Relaxed crystal structures

Ta2WSb (P42/mmc), relaxed in r2SCAN+rVV10:
{"group": "P4_2/mmc", "cell": {"a": 5.197, "c": 5.183}, "sites": [["Ta", "4k", 0.2492, 0.5, 0.5], ["W", "2e", 0, 0, 0.25], ["Sb", "2c", 0, 0.5, 0]]}

HfTa2Sb (P42/mmc), relaxed in r2SCAN+rVV10:
{"group": "P4_2/mmc", "cell": {"a": 5.341, "c": 5.323}, "sites": [["Ta", "4k", 0.2497, 0.5, 0.5], ["Hf", "2e", 0, 0, 0.25], ["Sb", "2c", 0, 0.5, 0]]}

HfTa2Sb (Cmcm), relaxed in r2SCAN+rVV10:
{"group": "Cmcm", "cell": {"a": 3.559, "b": 19.705, "c": 4.495}, "sites": [["Hf", "4c", 0, 0.1899, 0.25], ["Ta", "4c", 0, 0.5623, 0.25], ["Ta", "4c", 0, 0.9478, 0.25], ["Sb", "4c", 0, 0.3364, 0.25]]}

HfTaWSb (Cmcm), relaxed in r2SCAN+rVV10:
{"group": "Cmcm", "cell": {"a": 3.535, "b": 19.175, "c": 4.493}, "sites": [["Hf", "4c", 0, 0.1837, 0.25], ["W", "4c", 0, 0.5615, 0.25], ["Ta", "4c", 0, 0.9477, 0.25], ["Sb", "4c", 0, 0.334, 0.25]]}

Ta5SiSb2 (I4/mcm), relaxed in r2SCAN+rVV10:
{"group": "I4/mcm", "cell": {"a": 10.434, "c": 5.173}, "sites": [["Ta", "4b", 0, 0.5, 0.25], ["Ta", "16k", 0.0705, 0.2129, 0], ["Si", "4a", 0, 0, 0.25], ["Sb", "8h", 0.1688, 0.6688, 0]]}

Ta5AlSb2 (I4/mcm), relaxed in r2SCAN+rVV10:
{"group": "I4/mcm", "cell": {"a": 10.488, "c": 5.226}, "sites": [["Ta", "4b", 0, 0.5, 0.25], ["Ta", "16k", 0.0715, 0.2214, 0], ["Al", "4a", 0, 0, 0.25], ["Sb", "8h", 0.1694, 0.6694, 0]]}

Ta5AlSb2 (I4/mcm), relaxed in PBEsol:
{"group": "I4/mcm", "cell": {"a": 10.458, "c": 5.22}, "sites": [["Ta", "4b", 0, 0.5, 0.25], ["Ta", "16k", 0.0715, 0.2222, 0], ["Al", "4a", 0, 0, 0.25], ["Sb", "8h", 0.1696, 0.6696, 0]]}

Nb5SiSb2 (I4/mcm), relaxed in r2SCAN+rVV10:
{"group": "I4/mcm", "cell": {"a": 10.522, "c": 5.162}, "sites": [["Nb", "4b", 0, 0.5, 0.25], ["Nb", "16k", 0.0715, 0.2121, 0], ["Si", "4a", 0, 0, 0.25], ["Sb", "8h", 0.1679, 0.6679, 0]]}

Nb5GeSb2 (I4/mcm), relaxed in r2SCAN+rVV10:
{"group": "I4/mcm", "cell": {"a": 10.543, "c": 5.208}, "sites": [["Nb", "4b", 0, 0.5, 0.25], ["Nb", "16k", 0.0723, 0.2185, 0], ["Ge", "4a", 0, 0, 0.25], ["Sb", "8h", 0.1683, 0.6683, 0]]}

Nb4SiSb2 (I4/mcm), relaxed in r2SCAN:
{"group": "I4/mcm", "cell": {"a": 10.449, "c": 4.921}, "sites": [["Nb", "16k", 0.0842, 0.205, 0], ["Si", "4a", 0, 0, 0.25], ["Sb", "8h", 0.1423, 0.6423, 0]]}

Nb5AlSb2 (I4/mcm), relaxed in r2SCAN+rVV10:
{"group": "I4/mcm", "cell": {"a": 10.571, "c": 5.223}, "sites": [["Nb", "4b", 0, 0.5, 0.25], ["Nb", "16k", 0.0727, 0.2205, 0], ["Al", "4a", 0, 0, 0.25], ["Sb", "8h", 0.1683, 0.6683, 0]]}

Nb5SiSb2 (Pnma), relaxed in r2SCAN+rVV10:
{"group": "Pnma", "cell": {"a": 10.019, "b": 8.382, "c": 7.058}, "sites": [["Nb", "8d", 0.0539, 0.0489, 0.1828], ["Nb", "4c", 0.2531, 0.25, 0.7877], ["Nb", "4c", 0.2988, 0.25, 0.3667], ["Nb", "4c", 0.0117, 0.25, 0.5394], ["Sb", "8d", 0.3217, 0.0204, 0.0678], ["Si", "4c", 0.4947, 0.25, 0.5926]]}

Nb5SiSb2 (Cmcm), relaxed in r2SCAN+rVV10:
{"group": "Cmcm", "cell": {"a": 14.045, "b": 7.901, "c": 5.315}, "sites": [["Nb", "8e", 0.3436, 0, 0], ["Nb", "4c", 0, 0.2652, 0.25], ["Nb", "8g", 0.0957, 0.871, 0.25], ["Si", "4c", 0, 0.5939, 0.25], ["Sb", "8g", 0.1933, 0.185, 0.25]]}
